Relaxed crystal structures

ZrTe2 (P-3m1), relaxed in rVV10:
{"group": "P-3m1", "cell": {"a": 4.025, "c": 6.755}, "sites": [["Zr", "1a", 0, 0, 0], ["Te", "2d", "1/3", "2/3", 0.2672]]}

Bi4InSe7 (P3m1), relaxed in r2SCAN+rVV10:
{"group": "P3m1", "cell": {"a": 4.125, "c": 47.495}, "sites": [["Se", "1a", 0, 0, 0], ["In", "1b", "1/3", "2/3", 0.0254], ["In", "1b", "1/3", "2/3", 0.0842], ["Se", "1a", 0, 0, 0.1096], ["Se", "1b", "1/3", "2/3", 0.1721], ["Bi", "1c", "2/3", "1/3", 0.205], ["Se", "1a", 0, 0, 0.2459], ["Bi", "1b", "1/3", "2/3", 0.2867], ["Se", "1c", "2/3", "1/3", 0.3197], ["Se", "1a", 0, 0, 0.3785], ["Bi", "1b", "1/3", "2/3", 0.4115], ["Se", "1c", "2/3", "1/3", 0.4523], ["Bi", "1a", 0, 0, 0.4932], ["Se", "1b", "1/3", "2/3", 0.5261], ["Se", "1c", "2/3", "1/3", 0.585], ["Bi", "1a", 0, 0, 0.618], ["Se", "1b", "1/3", "2/3", 0.6588], ["Bi", "1c", "2/3", "1/3", 0.6997], ["Se", "1a", 0, 0, 0.7326], ["Se", "1b", "1/3", "2/3", 0.7915], ["Bi", "1c", "2/3", "1/3", 0.8245], ["Se", "1a", 0, 0, 0.8653], ["Bi", "1b", "1/3", "2/3", 0.9062], ["Se", "1c", "2/3", "1/3", 0.9391]]}

LiSb2Te4 (R-3m), relaxed in r2SCAN+rVV10:
{"group": "R-3m", "cell": {"a": 4.185, "c": 41.3}, "sites": [["Li", "3a", 0, 0, 0], ["Sb", "6c", 0, 0, 0.4207], ["Te", "6c", 0, 0, 0.1299], ["Te", "6c", 0, 0, 0.2925]]}

Ba6Zn2Ga (Fmmm), relaxed in r2SCAN+rVV10:
{"group": "Fmmm", "cell": {"a": 5.826, "b": 15.041, "c": 17.463}, "sites": [["Ba", "8h", 0, 0.3751, 0], ["Ba", "16m", 0, 0.1245, 0.1659], ["Zn", "8i", 0, 0, 0.3321], ["Ga", "4a", 0, 0, 0]]}

Ba6Zn2Ga (I4/mmm), relaxed in r2SCAN+rVV10:
{"group": "I4/mmm", "cell": {"a": 4.114, "c": 45.251}, "sites": [["Ga", "2a", 0, 0, 0], ["Zn", "4e", 0, 0, 0.333], ["Ba", "4e", 0, 0, 0.4588], ["Ba", "4e", 0, 0, 0.1252], ["Ba", "4e", 0, 0, 0.2086]]}
